Relaxed structures from a DFT study of interstitial H in amorphous In-Ga-Zn oxide (In:Ga:Zn = 2:1:2)

They can include metastable forms and reference structures, such as a clean host or a free molecule. Learned potentials proposed many of the starting structures, and made any amorphous part.

A periodic cell (Ga14HIn28O91Zn28, charge -1), relaxed in HSE06:
162
Lattice="12.7228 0 0 0 12.7228 0 0 0 12.7228" pbc="T T T"
O 4.898 9.031 0.183
Ga 4.646 10.946 0.239
Zn 8.935 0.869 0.302
Zn 0.917 6.805 0.289
In 8.157 3.703 0.432
Ga 1.866 12.575 0.357
O 5.309 0.82 0.469
O 12.538 2.601 0.522
O 3.359 3.713 0.576
In 8.554 7.02 0.577
O 7.733 9.127 0.564
Ga 1.633 2.815 0.729
Zn 1.316 9.702 0.706
O 2.894 11.077 0.664
O 7.97 12.013 0.906
O 6.229 4.089 1.066
O 12.429 8.18 1.123
Ga 11.39 12.249 1.109
O 9.3 5.163 1.237
O 10.522 10.55 1.244
O 2.343 1.247 1.433
O 0.443 11.935 1.385
In 4.877 2.596 1.46
O 6.531 6.803 1.525
Ga 8.668 10.468 1.451
O 2.445 6.869 1.585
O 7.903 1.99 1.761
O 10.43 0.812 2.003
Zn 3.053 5.098 1.965
In 5.934 8.794 2.024
O 5.386 10.979 1.991
In 6.489 0.164 2.107
Zn 11.65 2.422 2.195
O 1.491 3.953 2.32
O 9.636 7.635 2.375
Ga 11.471 7.873 2.646
O 1.75 9.56 2.714
Zn 3.551 10.725 2.916
Zn 1.201 0.141 2.995
Ga 2.589 7.945 3.059
In 9.854 5.401 3.177
O 5.126 1.584 3.267
O 8.665 10.281 3.296
O 10.478 3.425 3.423
O 4.328 5.045 3.383
In 6.241 5.871 3.43
O 11.746 6.245 3.42
O 4.229 8.749 3.39
In 9.032 1.8 3.525
O 0.216 1.751 3.619
O 6.792 8.042 3.815
Zn 10.54 10.834 3.801
O 7.524 0.276 3.95
O 12.163 11.842 3.89
Ga 1.294 3.22 3.952
Zn 8.684 8.326 3.954
O 11.645 9.129 3.975
O 2.773 12.133 3.952
Zn 0.621 10.313 4.11
O 8.048 5.292 4.19
Zn 3.56 1.13 4.492
O 2.077 7.102 4.657
Zn 0.194 6.14 4.925
Zn 6.268 1.59 4.974
O 2.564 2.675 5.148
Zn 3.463 5.583 5.054
O 5.883 10.603 5.128
In 7.823 11.294 5.072
O 10.238 1.432 5.205
O 0.333 4.24 5.184
In 12.154 0.648 5.333
O 7.777 2.658 5.439
Zn 11.196 3.368 5.352
In 5.49 8.506 5.38
O 5.282 6.346 5.472
O 9.443 7.691 5.576
O 9.747 10.676 5.655
H 1.163 0.246 5.936
O 4.854 0.732 6.04
Zn 8.315 4.487 5.973
In 11.108 8.828 6.017
O 0.794 10.053 6.038
O 12.577 7.354 6.424
In 1.85 8.35 6.449
In 4.399 11.328 6.357
O 10.158 4.484 6.514
O 3.824 9.134 6.588
Zn 8.911 1.629 6.673
O 2.711 5.182 6.832
O 8.052 12.521 6.869
O 12.256 2.389 7.036
In 1.411 3.445 6.975
Zn 8.271 7.322 6.995
O 11.651 12.426 7.112
O 6.662 8.49 7.202
In 5.553 5.346 7.263
In 0.97 11.687 7.465
O 7.588 5.577 7.554
O 3.019 12.099 7.642
O 5.209 3.402 7.722
In 9.923 11.438 7.662
In 4.201 1.466 7.943
O 10.717 9.522 7.908
O 5.472 10.999 8.199
Zn 12.63 6.717 8.255
Ga 6.928 12.126 8.318
O 9.843 1.986 8.352
In 10.858 3.901 8.358
O 0.113 4.805 8.394
O 1.763 7.559 8.438
Ga 11.648 1.166 8.484
O 2.437 2.423 8.5
Ga 2.841 6.025 8.487
O 4.557 6.642 8.505
In 4.907 8.724 8.606
O 6.175 0.961 8.907
Zn 7.66 9.171 8.874
O 0.598 0.485 9.05
O 8.952 7.648 8.994
O 8.24 11 9.012
O 0.542 10.463 9.093
Zn 6.336 3.031 9.218
Ga 10.424 8.711 9.494
Zn 3.85 11.425 9.483
O 10.698 12.432 9.462
O 8.014 3.696 9.615
In 8.289 5.723 9.765
O 3.428 9.597 9.783
O 10.346 5.267 9.888
O 11.939 7.665 9.867
O 3.769 0.561 10.008
O 11.863 2.657 9.994
O 2.464 5.071 9.955
Ga 2.009 1.272 10.062
O 6.371 8.528 10.102
Zn 8.893 2.08 10.179
In 1.443 8.998 10.152
In 0.649 4.117 10.351
In 12.417 11.778 10.554
Zn 9.247 11.801 10.657
O 10.102 9.97 10.815
O 5.373 2.846 10.924
O 7.99 0.532 11.036
In 5.782 0.73 11.125
Ga 11.267 6.306 11.057
In 3.767 4.062 11.216
O 1.937 2.761 11.338
O 1.379 0.062 11.393
O 5.539 11.32 11.434
Zn 6.483 9.499 11.67
Zn 11.394 2.032 11.811
O 0.024 5.547 11.801
O 7.704 5.761 11.772
O 4.386 5.969 11.792
O 0.185 10.135 11.816
O 1.918 8.176 11.985
O 11.062 0.022 12.078
O 9.488 2.544 12.064
O 10.218 7.418 12.051
Zn 3.717 7.649 12.223
In 11.172 9.231 12.452
Zn 5.96 5.692 12.708

A periodic cell (Ga14HIn28O91Zn28, charge -1), relaxed in r2SCAN:
162
Lattice="12.7228 0 0 0 12.7228 0 0 0 12.7228" pbc="T T T"
O 6.192 3.959 0.03
O 4.946 9.085 0.14
Ga 4.631 10.983 0.279
Zn 8.683 1.08 0.407
Zn 1.028 6.651 0.387
Ga 1.768 12.473 0.423
O 5.261 0.893 0.486
O 12.559 2.485 0.513
In 8.579 7.143 0.521
O 7.746 9.215 0.545
O 3.419 3.624 0.654
Zn 1.376 9.536 0.727
O 2.868 11.008 0.732
Ga 1.708 2.711 0.752
O 9.21 5.174 1.01
O 7.877 12.104 0.967
O 12.467 8.123 1.133
Ga 11.29 12.324 1.081
O 10.473 10.603 1.279
O 0.308 11.902 1.435
O 2.241 1.108 1.534
O 6.615 6.828 1.489
Ga 8.618 10.57 1.477
In 5.312 2.833 1.554
O 7.58 2.107 1.844
O 2.356 6.637 1.832
O 10.303 0.893 1.959
In 5.899 8.78 2.013
O 5.322 10.963 2.048
In 6.341 0.171 2.2
Zn 11.648 2.448 2.17
Zn 3.14 4.907 2.204
O 1.443 3.816 2.317
O 9.681 7.624 2.346
Ga 11.531 7.865 2.676
O 1.739 9.51 2.741
O 5.004 4.569 2.751
In 9.866 5.39 2.941
Zn 3.463 10.714 2.908
Zn 1.121 0.189 3.012
Ga 2.547 7.886 3.123
O 5.043 1.537 3.344
O 8.66 10.281 3.312
O 10.451 3.446 3.37
In 6.361 5.893 3.44
O 11.758 6.215 3.419
O 4.217 8.676 3.411
In 8.884 1.912 3.501
O 0.118 1.788 3.69
O 6.814 8.041 3.815
Zn 10.561 10.846 3.768
Zn 8.722 8.32 3.93
O 7.492 0.298 4.002
Ga 1.325 3.225 4.023
O 11.679 9.167 3.959
O 12.178 11.885 4
O 2.629 12.03 4.04
H 2.84 4.576 4.082
Zn 0.681 10.373 4.13
O 8.194 5.398 4.194
Zn 3.523 1.023 4.546
O 2.002 7.19 4.782
Zn 6.191 1.639 5.008
Zn 0.145 6.14 4.971
In 7.811 11.302 5.08
O 10.089 1.556 5.224
Zn 3.232 5.621 5.173
O 5.857 10.589 5.152
In 11.966 0.767 5.315
O 2.307 2.328 5.317
Zn 11.146 3.498 5.283
O 0.31 4.24 5.255
O 5.127 6.278 5.318
In 5.432 8.494 5.339
O 7.693 2.754 5.415
O 9.489 7.796 5.577
O 9.787 10.767 5.644
Zn 8.359 4.533 5.939
In 11.177 8.92 6.034
O 4.877 0.709 6.103
O 0.695 10.035 6.077
In 4.358 11.329 6.379
O 12.542 7.337 6.49
O 10.173 4.551 6.554
In 1.807 8.362 6.555
Zn 8.768 1.691 6.687
O 3.804 9.112 6.657
Zn 8.284 7.345 6.915
O 8.034 12.528 6.897
In 1.405 3.38 7.046
O 2.769 5.09 6.996
O 12.228 2.33 7.052
In 5.476 5.279 7.146
O 11.805 12.425 7.053
O 6.655 8.461 7.157
O 2.851 12.211 7.383
O 7.556 5.595 7.53
O 5.373 3.305 7.561
In 9.927 11.515 7.638
In 0.949 11.567 7.584
O 10.792 9.633 7.931
In 4.209 1.447 8.024
Zn 12.642 6.648 8.281
O 5.402 10.974 8.269
O 9.735 2.06 8.35
In 10.874 3.906 8.385
Ga 6.903 12.098 8.35
Ga 11.704 1.183 8.53
O 0.135 4.751 8.457
O 4.607 6.59 8.491
O 1.778 7.502 8.517
O 2.426 2.39 8.596
Ga 2.881 5.976 8.625
In 4.935 8.675 8.568
Zn 7.696 9.197 8.827
O 6.224 0.954 8.925
O 9.028 7.733 8.898
O 0.607 0.413 9.111
O 8.249 11.017 9.054
Zn 6.386 3.061 9.162
O 0.556 10.345 9.172
O 10.687 12.491 9.391
Ga 10.496 8.775 9.495
In 8.263 5.851 9.615
O 10.299 5.275 9.92
O 11.98 7.657 9.869
Zn 4.049 11.204 9.862
O 3.739 0.354 9.951
O 11.855 2.613 9.975
O 7.912 3.76 10.025
O 3.5 9.342 10.03
Ga 2.049 1.189 10.133
Zn 8.893 1.979 10.129
O 2.485 5.055 10.101
O 6.407 8.586 10.082
In 1.355 8.847 10.27
In 0.705 4.037 10.43
O 5.02 2.699 10.48
In 12.407 11.707 10.589
Zn 9.289 11.861 10.716
O 10.252 10.068 10.811
O 7.957 0.537 11.09
Ga 11.286 6.306 11.075
In 5.727 0.807 11.153
O 1.95 2.658 11.411
In 3.89 4.115 11.39
O 5.475 11.342 11.418
O 1.409 12.662 11.425
O 7.692 6.099 11.593
O 4.413 6.134 11.671
Zn 3.866 7.927 11.695
Zn 6.545 9.546 11.666
Zn 11.408 1.974 11.807
O 0.016 5.513 11.835
O 0.251 10.071 11.866
O 9.53 2.491 12.015
O 10.246 7.494 11.995
O 11.051 12.689 12.004
O 1.973 8.063 12.096
In 8.19 4.035 12.309
In 11.201 9.262 12.533
Zn 5.936 5.898 12.67

A periodic cell (Ga14HIn28O91Zn28, charge -1), relaxed in HSE06:
162
Lattice="12.7228 0 0 0 12.7228 0 0 0 12.7228" pbc="T T T"
O 6.253 3.956 0.072
O 4.932 9.072 0.152
Ga 4.612 10.958 0.29
Zn 8.676 1.086 0.424
Zn 1.008 6.669 0.387
Ga 1.756 12.469 0.409
O 5.295 0.927 0.496
O 12.562 2.509 0.514
In 8.578 7.148 0.52
O 3.423 3.616 0.645
O 7.732 9.214 0.556
Zn 1.353 9.545 0.73
O 2.853 11.007 0.727
Ga 1.709 2.711 0.753
O 9.225 5.191 1.002
O 7.874 12.101 0.982
O 12.449 8.139 1.136
Ga 11.281 12.312 1.062
O 10.458 10.598 1.245
O 0.298 11.904 1.421
O 2.228 1.102 1.51
O 6.616 6.836 1.489
Ga 8.612 10.566 1.483
In 5.327 2.842 1.556
O 2.35 6.646 1.831
O 7.594 2.092 1.874
O 10.312 0.881 1.95
In 5.889 8.773 2.017
O 5.313 10.962 2.045
In 6.343 0.176 2.199
Zn 11.645 2.434 2.173
Zn 3.141 4.91 2.191
O 1.46 3.802 2.321
O 9.668 7.624 2.345
O 5.014 4.582 2.736
Ga 11.51 7.871 2.673
O 1.736 9.506 2.75
In 9.863 5.383 2.929
Zn 3.449 10.719 2.907
Zn 1.113 0.192 2.996
Ga 2.548 7.888 3.126
O 5.053 1.539 3.343
O 8.661 10.285 3.316
O 10.438 3.446 3.365
In 6.362 5.896 3.434
O 11.736 6.224 3.419
O 4.217 8.674 3.411
In 8.885 1.904 3.51
O 0.118 1.784 3.701
O 6.794 8.038 3.817
Zn 10.555 10.842 3.793
Zn 8.707 8.317 3.925
O 7.491 0.288 4.003
Ga 1.325 3.221 4.025
O 11.664 9.159 3.971
O 12.175 11.881 3.999
O 2.619 12.049 4.018
H 2.849 4.585 4.076
Zn 0.672 10.367 4.143
O 8.192 5.397 4.174
Zn 3.528 1.019 4.551
O 2.009 7.197 4.785
Zn 6.197 1.631 5.003
Zn 0.151 6.138 4.957
In 7.811 11.309 5.086
O 10.101 1.548 5.211
O 0.311 4.239 5.246
Zn 3.239 5.619 5.189
O 5.871 10.582 5.187
In 11.965 0.755 5.309
O 2.315 2.341 5.311
Zn 11.153 3.494 5.274
O 5.141 6.268 5.331
In 5.429 8.491 5.346
O 7.703 2.746 5.42
O 9.464 7.805 5.583
O 9.768 10.765 5.653
Zn 8.369 4.534 5.923
In 11.161 8.89 6.032
O 4.877 0.708 6.118
O 0.716 10.027 6.084
In 4.388 11.323 6.416
O 12.542 7.338 6.48
O 10.175 4.523 6.558
In 1.812 8.359 6.552
Zn 8.791 1.687 6.685
O 3.812 9.099 6.663
Zn 8.272 7.359 6.936
O 8.047 12.533 6.901
O 12.242 2.321 7.047
In 1.41 3.367 7.037
O 2.733 5.088 6.995
O 11.82 12.419 7.041
In 5.5 5.298 7.159
O 6.629 8.448 7.169
O 2.855 12.169 7.383
O 7.565 5.595 7.536
O 5.362 3.34 7.597
In 9.943 11.507 7.633
In 0.953 11.558 7.583
O 10.788 9.621 7.912
In 4.229 1.458 8.026
Zn 12.645 6.647 8.273
O 5.431 10.986 8.279
O 9.755 2.06 8.357
In 10.886 3.898 8.381
Ga 6.923 12.119 8.357
Ga 11.715 1.183 8.527
O 0.131 4.747 8.461
O 4.589 6.582 8.484
O 1.778 7.504 8.509
O 2.44 2.376 8.57
Ga 2.866 5.966 8.615
In 4.917 8.658 8.575
Zn 7.672 9.209 8.837
O 6.228 0.966 8.936
O 9.011 7.743 8.909
O 8.262 11.021 9.037
O 0.615 0.413 9.103
Zn 6.37 3.076 9.199
O 0.552 10.352 9.175
O 10.706 12.479 9.374
Ga 10.491 8.777 9.481
In 8.283 5.847 9.614
O 3.75 0.37 9.941
O 10.307 5.28 9.9
O 11.966 7.659 9.856
Zn 4.07 11.215 9.851
O 11.864 2.616 9.974
O 7.92 3.772 10.03
O 3.492 9.353 10.012
Ga 2.057 1.194 10.117
Zn 8.892 1.989 10.135
O 2.477 5.049 10.093
O 6.38 8.61 10.084
In 1.367 8.863 10.258
In 0.695 4.046 10.43
O 5.034 2.708 10.534
In 12.423 11.717 10.582
Zn 9.303 11.865 10.699
O 10.234 10.051 10.802
O 7.957 0.535 11.084
Ga 11.282 6.316 11.062
In 5.73 0.811 11.169
O 1.94 2.665 11.393
In 3.858 4.109 11.386
O 5.454 11.354 11.444
O 1.419 12.664 11.411
O 7.71 6.104 11.586
O 4.414 6.108 11.686
Zn 3.847 7.893 11.73
Zn 6.525 9.549 11.678
Zn 11.409 1.982 11.813
O 0.008 5.521 11.82
O 0.237 10.074 11.854
O 9.526 2.493 12.021
O 10.253 7.491 12.006
O 11.066 12.689 11.988
O 1.955 8.07 12.078
In 8.22 4.053 12.304
In 11.195 9.265 12.512
Zn 5.951 5.871 12.672
